Relaxed surfaces of Li2RuNbO6 (Pc)

Miller indices refer to the conventional cell with roughly a = 7.5 Å, b = 5.1 Å, c = 5.4 Å, beta = 85.1°. A slab's termination, or an adsorbate's site, needn't be the most stable one. Unless it was free, the lattice is the bulk crystal's, which may come from another functional.

A (100) slab (8 Li, 4 Nb, 24 O and 4 Ru atoms), relaxed in r2SCAN with the first 14 atoms held:
40
Lattice="5.0568 0 0 0 5.3776 0 0 0 28.6421" pbc="T T F"
Ru 3.81 0.532 11.76
Ru 1.246 3.22 11.76
O 2.223 1.552 12.123
O 2.834 4.241 12.123
O 4.469 0.581 13.502
O 0.588 3.269 13.502
Li 1.285 1.163 13.815
Li 3.772 3.851 13.815
O 2.815 2.432 14.827
O 2.241 5.121 14.827
Nb 3.79 0.963 15.493
Nb 1.267 3.651 15.493
O 0.401 1.781 15.806
O 4.656 4.47 15.806
O 2.714 1.712 7.285
O 2.342 4.401 7.284
Nb 3.679 0.307 8.063
Nb 1.377 2.996 8.063
O 0.254 1.283 8.19
O 4.802 3.971 8.19
O 3.102 0.302 9.806
O 1.954 2.991 9.806
Li 1.185 0.829 10.164
Li 3.872 3.518 10.164
O 4.792 2.075 11.127
O 0.264 4.764 11.127
O 3.157 0.955 17.244
O 1.9 3.644 17.243
Li 1.268 1.484 17.657
Li 3.79 4.173 17.657
O 0.288 0.048 18.614
O 4.769 2.736 18.614
Ru 3.813 1.183 19.217
Ru 1.245 3.872 19.217
O 2.196 2.17 19.577
O 2.862 4.859 19.577
O 4.392 1.166 20.943
O 0.665 3.855 20.943
Li 1.016 1.954 21.052
Li 4.042 4.643 21.052

A (010) slab (12 Li, 6 Nb, 36 O and 6 Ru atoms), relaxed in r2SCAN:
60
Lattice="5.3776 0 0 0.6304 7.4372 0 0 0 29.3765" pbc="T T F"
O 1.621 3.115 7.311
O 3.626 0.352 7.557
O 5.694 5.614 7.809
Li 2.94 2.036 8.229
Li 3.439 5.941 8.238
Nb 0.423 3.798 8.411
Ru 5.069 0.009 8.555
O 5.292 1.844 8.973
O 3.789 4.07 9.075
O 2.146 6.932 9.371
O 1.214 4.129 10.049
O 4.84 6.86 10.08
O 2.644 1.801 10.238
Nb 3.116 3.747 10.82
Ru 2.524 0.032 10.911
Li 0.598 2.11 10.874
Li 0.926 5.865 10.978
O 3.037 5.53 11.513
O 4.57 3.128 11.823
O 0.912 0.408 11.852
O 1.87 3.151 12.425
O 3.61 0.405 12.515
O 5.718 5.551 12.821
Li 3.263 2.131 13.409
Nb 0.403 3.761 13.421
Li 3.53 5.869 13.414
Ru 5.239 0.043 13.467
O 5.352 1.801 14.093
O 3.888 4.076 14.284
O 2.12 6.892 14.39
O 4.809 6.892 14.989
O 1.2 4.076 15.094
O 2.664 1.801 15.285
Ru 2.551 0.044 15.912
Li 0.574 2.132 15.969
Nb 3.092 3.762 15.957
Li 0.842 5.869 15.965
O 3.029 5.552 16.558
O 0.921 0.407 16.864
O 4.56 3.153 16.953
O 3.601 0.41 17.526
O 1.882 3.13 17.555
O 5.726 5.533 17.866
Li 3.614 5.867 18.4
Ru 5.212 0.035 18.468
Li 3.287 2.113 18.505
Nb 0.428 3.75 18.558
O 5.333 1.804 19.14
O 3.903 4.132 19.329
O 2.151 6.864 19.299
O 4.834 6.934 20.007
O 1.101 4.074 20.302
O 2.603 1.849 20.408
Ru 2.379 0.013 20.825
Nb 3.113 3.801 20.967
Li 0.254 2.042 21.149
Li 0.749 5.943 21.141
O 3.003 5.618 21.57
O 0.936 0.356 21.821
O 4.314 3.122 22.067

A (100) slab (8 Li, 4 Nb, 24 O and 4 Ru atoms), relaxed in r2SCAN with the first 16 atoms held:
40
Lattice="5.0568 0 0 0 5.3776 0 0 0 28.6843" pbc="T T F"
Nb 3.79 0.963 11.716
Nb 1.267 3.651 11.716
O 0.401 1.781 12.029
O 4.656 4.47 12.029
O 3.161 0.952 13.49
O 1.896 3.64 13.49
Li 1.258 1.459 13.857
Li 3.799 4.148 13.857
O 0.277 0.029 14.827
O 4.779 2.718 14.827
Ru 3.81 1.162 15.42
Ru 1.246 3.851 15.42
O 2.223 2.183 15.784
O 2.834 4.872 15.784
O 4.469 1.211 17.162
O 0.588 3.9 17.162
O 4.83 2.063 7.365
O 0.227 4.752 7.365
Ru 3.877 0.601 7.981
Ru 1.18 3.29 7.981
O 2.305 1.645 8.223
O 2.752 4.334 8.222
O 4.522 0.543 9.688
O 0.536 3.231 9.688
Li 1.364 1.156 9.943
Li 3.692 3.844 9.941
O 2.8 2.403 10.991
O 2.257 5.092 10.991
Li 1.296 1.834 17.518
Li 3.76 4.522 17.518
O 2.239 0.4 18.509
O 2.817 3.088 18.509
Nb 3.787 1.633 19.216
Nb 1.27 4.322 19.216
O 0.428 2.437 19.5
O 4.629 5.126 19.5
O 3.199 1.525 20.945
O 1.858 4.214 20.945
Li 1.541 2.338 21.106
Li 3.516 5.027 21.107

A (011) slab (12 Li, 6 Nb, 36 O and 6 Ru atoms), relaxed in r2SCAN with the first 20 atoms held:
60
Lattice="7.3817 0 0 0.4592 7.4497 0 0 0 24.8927" pbc="T T F"
O 1.973 2.34 11.1
O 3.525 4.647 11.068
O 6.984 0.965 11.194
O 5.904 6.116 11.167
Ru 1.486 0.627 11.646
Ru 5.153 0.629 11.672
Nb 1.786 4.372 11.739
Nb 5.481 4.372 11.735
O 3.283 0.056 12.039
O 4.738 2.397 12.083
O 7.219 3.724 12.07
O 1.347 6.169 12.086
O 5.622 0.14 13.475
O 1.142 1.098 13.478
O 2.189 3.807 13.491
O 4.934 4.788 13.49
Li 0.216 2.81 13.795
Li 3.879 2.812 13.825
Li 0.414 6.636 13.796
Li 4.113 6.636 13.787
O 6.979 4.267 7.167
O 5.362 2.103 7.324
O 1.788 6.009 7.402
O 3.075 0.667 7.509
O 3.307 3.8 7.805
Ru 4.951 0.49 8.042
Nb 5.236 4.096 8.001
Nb 1.394 4.263 7.961
Ru 1.34 0.404 8.074
O 1.048 2.246 8.308
O 5.017 5.941 8.292
O 6.767 0.072 8.351
O 5.601 3.56 9.72
O 1.026 4.626 9.713
O 4.482 0.873 9.785
O 2.188 7.294 9.783
Li 7.399 2.554 10.091
Li 3.956 6.378 10.108
Li 7.545 6.479 10.108
Li 3.675 2.611 10.244
O 3.517 1.183 14.839
O 5.904 2.561 14.793
O 7.447 4.867 14.784
O 2.442 6.326 14.861
Ru 1.716 0.84 15.393
Ru 5.418 0.866 15.367
Nb 2.014 4.59 15.515
Nb 5.724 4.596 15.525
O 7.213 0.274 15.725
O 1.286 2.64 15.792
O 3.783 3.931 15.795
O 5.257 6.406 15.803
O 2.082 0.387 17.122
O 5.027 1.212 17.111
O 6.042 4.01 17.221
O 1.485 4.952 17.222
Li 4.276 7.197 17.224
Li 4.447 2.957 17.305
Li 0.952 6.76 17.27
Li 0.389 3.344 17.372

A (201) slab (16 Li, 8 Nb, 48 O and 8 Ru atoms, net moment 2 μB), relaxed in r2SCAN with the first 29 atoms held:
80
Lattice="5.0568 0 0 0 12.5627 0 0 0 27.205" pbc="T T F"
Ru 3.81 0.333 11.348
O 1.896 3.473 11.26
Nb 3.79 6.699 11.429
O 4.779 1.938 11.791
O 2.815 8.277 11.761
Li 3.772 10.021 11.786
Li 3.799 3.665 11.856
O 2.223 0.941 12.245
O 0.401 7.173 12.165
O 4.469 11.904 12.781
Ru 1.246 2.5 12.94
O 3.161 5.64 12.851
Nb 1.267 8.866 13.02
O 0.277 4.105 13.383
Li 1.258 5.832 13.448
O 2.241 10.444 13.353
Li 1.285 12.188 13.378
O 2.834 3.108 13.837
O 4.656 9.34 13.757
O 0.588 1.508 14.373
O 1.896 7.807 14.443
Ru 3.81 4.667 14.532
Nb 3.79 11.033 14.612
O 2.815 0.049 14.945
Li 3.772 1.792 14.97
O 4.779 6.272 14.975
Li 3.799 7.999 15.04
O 0.401 11.507 15.349
O 2.223 5.275 15.429
O 3.742 8.325 6.838
O 3.85 1.291 7.02
Li 3.646 12.068 7.544
O 0.491 5.379 8.075
O 1.919 11.493 8.233
Nb 3.854 2.368 8.429
O 2.886 3.986 8.431
Ru 3.778 8.885 8.419
Li 3.811 5.669 8.649
O 4.619 10.466 8.621
O 0.531 2.731 8.993
O 2.138 9.118 9.138
Nb 1.24 4.648 9.487
O 4.522 7.701 9.553
O 3.117 1.253 9.751
Ru 1.275 10.952 9.762
O 2.348 6.172 10.07
Li 1.314 7.81 10.284
O 0.377 12.445 10.325
Li 1.338 1.702 10.379
O 4.721 5.107 10.6
O 2.84 11.32 10.764
O 0.628 9.783 11.151
Li 1.276 3.628 15.49
O 4.45 3.638 16.044
Ru 1.246 6.882 16.046
O 3.129 9.997 16.021
Nb 1.284 0.664 16.079
Li 1.247 10.055 16.288
O 2.224 2.235 16.584
O 0.259 8.483 16.576
O 4.702 1.117 17.032
O 2.831 7.385 16.988
O 0.6 5.842 17.642
O 1.827 12.08 17.581
Ru 3.757 8.952 17.739
Nb 3.881 2.719 17.829
Li 3.904 6.324 18.093
Li 3.644 12.426 18.098
O 4.568 10.729 18.228
O 3.15 4.523 18.443
O 2.088 9.477 18.792
Nb 1.358 4.806 18.945
O 0.421 3.114 18.993
O 3.07 1.696 19.065
Ru 1.161 11.026 19.061
O 4.35 8.011 19.155
Li 1.346 1.47 19.708
Li 1.098 7.747 19.652
O 1.328 5.897 20.33
O 1.148 12.182 20.344
